Relaxed structures: P-3m1 ZrTe2(0001) on R-3m KYS2(0001)

2 cells of ZrTe2(0001) on 2 of KYS2(0001), with [11-20] along [11-20]; the film is strained by +0.9% and +0.9% in the plane and −1.2% along its normal. The learned potential PET-MAD placed the film on the substrate, for up to three pairs of terminations. DFT then relaxed up to 6 Å on each side of the interface, with the rest of the substrate held and the rest of the film rigid, and the same atoms of each slab alone.

The interface (6 K, 12 S, 8 Te, 6 Y and 4 Zr atoms), relaxed in r2SCAN+rVV10:
36
Lattice="-2.0133 3.4871 0 -6.0398 -3.4871 0 0 0 48" pbc="T T F"
K -4.053 -0.016 6.893
S -2.022 -1.166 8.731
S -6.035 -1.158 8.769
Y -1.998 1.169 10.209
Y -4.048 -2.336 10.257
S -4.012 0.011 11.722
S -0.016 -0.008 11.724
K -6.04 -1.162 13.853
K -2.013 -1.162 13.853
S -4.027 -2.325 16.004
S -2.013 1.162 16.004
Y -4.027 0 17.489
Y 0 0 17.489
S -6.04 -1.162 18.975
S -2.013 -1.162 18.975
K -4.027 -2.325 21.126
K -2.013 1.162 21.126
S -6.028 -3.478 23.248
S -4.038 -0.004 23.244
Y -2 -1.152 24.73
Y -6.056 -1.169 24.772
S -4.018 -2.316 26.21
S -2.022 1.16 26.186
K -4.013 0.013 28.145
Te -6.059 -1.161 30.878
Te -1.996 -1.14 30.893
Zr -4.032 -2.315 32.64
Zr -2.007 1.178 32.666
Te -6.034 -3.471 34.398
Te -4.026 0.013 34.386
Te -6.054 -1.158 37.615
Te -2.028 -1.158 37.615
Zr -4.044 -2.327 39.36
Zr -2.031 1.16 39.36
Te -4.04 0.005 41.11
Te -0.014 0.005 41.11

The slab of R-3m KYS2(0001) alone (6 K, 12 S and 6 Y atoms), relaxed in r2SCAN+rVV10:
24
Lattice="-2.0133 3.4871 0 -6.0398 -3.4871 0 0 0 34.56" pbc="T T F"
K -4.053 -0.016 6.686
S -2.022 -1.166 8.524
S -6.035 -1.158 8.562
Y -4.048 -2.336 10.05
Y -1.998 1.169 10.002
S -4.012 0.011 11.515
S -0.016 -0.008 11.517
K -6.04 -1.162 13.647
K -2.013 -1.162 13.647
S -4.027 -2.325 15.797
S -2.013 1.162 15.797
Y -4.027 0 17.283
Y 0 0 17.283
S -6.04 -1.162 18.768
S -2.013 -1.162 18.768
K -4.027 -2.325 20.919
K -2.013 1.162 20.919
S -6.027 -3.479 23.066
S -4.042 -0.009 23.067
Y -1.995 -1.152 24.53
Y -6.063 -1.176 24.572
S -2.018 1.16 26.02
S -4.023 -2.322 26.051
K -4.006 0.012 27.855

The strained slab of P-3m1 ZrTe2(0001) alone (8 Te and 4 Zr atoms), relaxed in r2SCAN+rVV10:
12
Lattice="-2.0133 3.4871 0 -6.0398 -3.4871 0 0 0 24" pbc="T T F"
Te -6.045 -1.149 6.878
Te -2.018 -1.149 6.878
Zr -4.035 -2.321 8.629
Zr -2.019 1.165 8.627
Te -6.046 -3.47 10.373
Te -4.033 0.017 10.373
Te -6.039 -1.144 13.627
Te -2.013 -1.145 13.627
Zr -4.029 -2.313 15.372
Zr -2.016 1.174 15.372
Te -6.039 -3.469 17.122
Te -4.026 0.018 17.122
